Relaxed surfaces of AlCMn3 (Pm-3m)

Miller indices refer to the conventional cell with roughly a = 3.9 Å. A slab's termination, or an adsorbate's site, needn't be the most stable one. Unless it was free, the lattice is the bulk crystal's, which may come from another functional.

A (100) slab (4 Al, 4 C and 12 Mn atoms, net moment 0.8 μB), relaxed in r2SCAN with the first 10 atoms held:
20
Lattice="3.9922 0 0 0 3.9922 0 0 0 27.8983" pbc="T T F"
Mn 1.996 0 11.027
Mn 0 1.996 11.027
C 1.996 1.996 11.04
Al 0 0 12.939
Mn 1.996 1.996 12.984
Mn 1.996 0 14.915
Mn 0 1.996 14.915
C 1.996 1.996 14.928
Al 0 0 16.826
Mn 1.996 1.996 16.871
C 1.996 1.996 7.059
Mn 1.996 0 7.242
Mn 0 1.996 7.242
Al 0 0 9.039
Mn 1.996 1.996 9.102
Mn 1.996 0 18.804
Mn 0 1.996 18.804
C 1.996 1.996 18.814
Al 0 0 20.68
Mn 1.996 1.996 20.845

A (100) slab (4 Al, 4 C and 12 Mn atoms, net moment 2.8 μB), relaxed in r2SCAN with the first 10 atoms held:
20
Lattice="3.9922 0 0 0 3.9922 0 0 0 27.9303" pbc="T T F"
Al 0 0 11.027
Mn 1.996 1.996 11.072
Mn 1.996 0 13.003
Mn 0 1.996 13.003
C 1.996 1.996 13.016
Al 0 0 14.915
Mn 1.996 1.996 14.959
Mn 1.996 0 16.89
Mn 0 1.996 16.89
C 1.996 1.996 16.903
Mn 1.996 1.996 7.096
Al 0 0 7.248
Mn 1.996 0 9.111
Mn 0 1.996 9.111
C 1.996 1.996 9.126
Al 0 0 18.74
Mn 1.996 1.996 18.852
Mn 1.996 0 20.663
Mn 0 1.996 20.663
C 1.996 1.996 20.872

A (310) slab (18 Al, 18 C and 54 Mn atoms), relaxed in r2SCAN:
90
Lattice="7.7746 0 0 0 12.6246 0 0 0 25.6421" pbc="T T F"
Mn 1.934 0.677 7.255
Mn 5.849 6.384 7.272
C 1.999 11.362 7.6
C 5.923 11.339 7.745
Mn 3.959 11.432 7.834
Mn 0.026 11.456 7.858
Al 0.154 5.094 7.953
Al 3.731 5.139 7.982
Mn 5.854 3.42 8.305
Mn 1.933 9.457 8.26
Mn 1.976 3.192 8.429
Mn 5.838 9.474 8.362
C 5.875 7.536 8.929
C 2.013 7.561 8.949
Al 3.854 1.323 9.028
Al 7.744 1.333 9.01
Mn 0.054 7.53 9.068
Mn 3.902 7.557 9.083
Mn 5.819 12.11 9.565
Mn 1.936 5.705 9.724
Mn 1.955 11.933 9.658
Mn 5.827 5.729 9.868
C 1.944 3.811 10.336
C 5.832 3.817 10.314
Al 3.848 10.079 10.268
Al 7.74 10.078 10.275
Mn 3.884 3.803 10.369
Mn 7.766 3.794 10.37
Mn 1.932 1.897 10.918
Mn 5.808 1.913 10.864
Mn 1.94 8.204 10.92
Mn 5.844 8.224 10.906
Mn 0 0.007 11.521
C 5.846 0.014 11.507
C 1.953 12.617 11.524
Mn 3.896 12.621 11.522
Al 3.82 6.314 11.607
Al 7.746 6.319 11.616
Mn 5.825 10.727 12.134
Mn 1.92 4.411 12.242
Mn 5.813 4.38 12.247
Mn 1.915 10.729 12.191
Al 3.837 2.525 12.823
Al 7.724 2.526 12.821
C 1.944 8.833 12.822
Mn 3.881 8.838 12.808
C 5.831 8.843 12.821
Mn 7.769 8.838 12.835
Mn 5.807 0.641 13.402
Mn 1.926 0.671 13.398
Mn 1.938 6.949 13.51
Mn 5.802 6.947 13.453
Al 3.858 11.357 14.028
Al 7.707 11.362 14.036
C 1.959 5.037 14.137
Mn 3.887 5.044 14.124
Mn 0.008 5.054 14.122
C 5.84 5.058 14.121
Mn 5.819 3.154 14.726
Mn 1.957 9.451 14.737
Mn 5.827 9.472 14.723
Mn 1.92 3.138 14.78
C 1.945 1.234 15.331
C 5.831 1.24 15.308
Mn 7.771 1.249 15.275
Mn 3.879 1.257 15.274
Al 3.852 7.598 15.369
Al 7.736 7.597 15.375
Mn 1.939 11.947 15.776
Mn 5.824 11.97 15.92
Mn 5.843 5.743 15.986
Mn 1.931 5.566 16.079
Al 3.857 3.718 16.634
Al 7.741 3.729 16.615
Mn 0.015 10.119 16.558
Mn 3.941 10.145 16.574
C 1.989 10.14 16.715
C 5.901 10.114 16.695
Mn 5.863 1.859 17.215
Mn 1.967 1.631 17.339
Mn 1.95 8.202 17.282
Mn 5.82 8.219 17.383
Al 7.62 12.535 17.661
Al 4.041 12.58 17.69
Mn 0.071 6.244 17.81
Mn 3.913 6.22 17.785
C 2.036 6.336 17.898
C 5.886 6.314 18.044
Mn 5.822 4.375 18.39
Mn 1.962 11.29 18.373
